Relaxed crystal structures

TiFeH3 (Cmcm), relaxed in r2SCAN:
{"group": "Cmcm", "cell": {"a": 3.293, "b": 9.956, "c": 4.228}, "sites": [["Ti", "4c", 0, 0.1325, 0.25], ["Fe", "4c", 0, 0.4266, 0.25], ["H", "4c", 0, 0.9288, 0.25], ["H", "8f", 0, 0.3095, 0.5094]]}

Ti2MnFeCo4 (R-3m), relaxed in r2SCAN:
{"group": "R-3m", "cell": {"a": 4.131, "c": 20.231}, "sites": [["Fe", "3a", 0, 0, 0], ["Mn", "3b", 0, 0, 0.5], ["Ti", "6c", 0, 0, 0.2489], ["Co", "6c", 0, 0, 0.1232], ["Co", "6c", 0, 0, 0.3734]]}

TiFe2Co4Si (R-3m), relaxed in r2SCAN:
{"group": "R-3m", "cell": {"a": 4.036, "c": 19.698}, "sites": [["Si", "3a", 0, 0, 0], ["Ti", "3b", 0, 0, 0.5], ["Fe", "6c", 0, 0, 0.2512], ["Co", "6c", 0, 0, 0.1223], ["Co", "6c", 0, 0, 0.3728]]}

ScTiFe2Co4 (P4/mmm), relaxed in r2SCAN:
{"group": "P4/mmm", "cell": {"a": 4.168, "c": 5.917}, "sites": [["Ti", "1a", 0, 0, 0], ["Sc", "1d", 0.5, 0.5, 0.5], ["Fe", "1c", 0.5, 0.5, 0], ["Fe", "1b", 0, 0, 0.5], ["Co", "4i", 0, 0.5, 0.2404]]}

Ti2MnFeCo4 (P4/mmm), relaxed in r2SCAN:
{"group": "P4/mmm", "cell": {"a": 4.13, "c": 5.843}, "sites": [["Fe", "1a", 0, 0, 0], ["Mn", "1d", 0.5, 0.5, 0.5], ["Ti", "1c", 0.5, 0.5, 0], ["Ti", "1b", 0, 0, 0.5], ["Co", "4i", 0, 0.5, 0.2448]]}

ZrTiFe2Co4 (P4/mmm), relaxed in r2SCAN:
{"group": "P4/mmm", "cell": {"a": 4.201, "c": 5.97}, "sites": [["Ti", "1a", 0, 0, 0], ["Zr", "1d", 0.5, 0.5, 0.5], ["Fe", "1c", 0.5, 0.5, 0], ["Fe", "1b", 0, 0, 0.5], ["Co", "4i", 0, 0.5, 0.2378]]}

TiVFe2Co4 (P4/mmm), relaxed in r2SCAN:
{"group": "P4/mmm", "cell": {"a": 4.081, "c": 5.767}, "sites": [["Ti", "1a", 0, 0, 0], ["V", "1d", 0.5, 0.5, 0.5], ["Fe", "1c", 0.5, 0.5, 0], ["Fe", "1b", 0, 0, 0.5], ["Co", "4i", 0, 0.5, 0.255]]}

TiFe2Co5 (P4/mmm), relaxed in r2SCAN:
{"group": "P4/mmm", "cell": {"a": 4.04, "c": 5.754}, "sites": [["Ti", "1a", 0, 0, 0], ["Co", "1d", 0.5, 0.5, 0.5], ["Fe", "1c", 0.5, 0.5, 0], ["Fe", "1b", 0, 0, 0.5], ["Co", "4i", 0, 0.5, 0.258]]}

TiFe2Co5 (I4/mmm), relaxed in r2SCAN:
{"group": "I4/mmm", "cell": {"a": 5.727, "c": 5.708}, "sites": [["Ti", "2a", 0, 0, 0], ["Co", "2b", 0, 0, 0.5], ["Fe", "4c", 0, 0.5, 0], ["Co", "8f", 0.25, 0.25, 0.25]]}

TiFe2Co4Al (P4/mmm), relaxed in r2SCAN:
{"group": "P4/mmm", "cell": {"a": 4.078, "c": 5.709}, "sites": [["Ti", "1a", 0, 0, 0], ["Al", "1d", 0.5, 0.5, 0.5], ["Fe", "1c", 0.5, 0.5, 0], ["Fe", "1b", 0, 0, 0.5], ["Co", "4i", 0, 0.5, 0.2513]]}

Ti2MnFeCo4 (P4mm), relaxed in r2SCAN:
{"group": "P4mm", "cell": {"a": 2.933, "c": 11.616}, "sites": [["Co", "1a", 0, 0, 0], ["Ti", "1b", 0.5, 0.5, 0.1332], ["Co", "1a", 0, 0, 0.2546], ["Mn", "1b", 0.5, 0.5, 0.3815], ["Co", "1a", 0, 0, 0.5082], ["Fe", "1b", 0.5, 0.5, 0.6211], ["Co", "1a", 0, 0, 0.7429], ["Ti", "1b", 0.5, 0.5, 0.8707]]}

Ti2MnFeCo4 (R3m), relaxed in r2SCAN:
{"group": "R3m", "cell": {"a": 4.126, "c": 20.283}, "sites": [["Co", "3a", 0, 0, 0], ["Mn", "3a", 0, 0, 0.4997], ["Ti", "3a", 0, 0, 0.2479], ["Ti", "3a", 0, 0, 0.7508], ["Co", "3a", 0, 0, 0.1222], ["Co", "3a", 0, 0, 0.8768], ["Fe", "3a", 0, 0, 0.3709], ["Co", "3a", 0, 0, 0.6255]]}
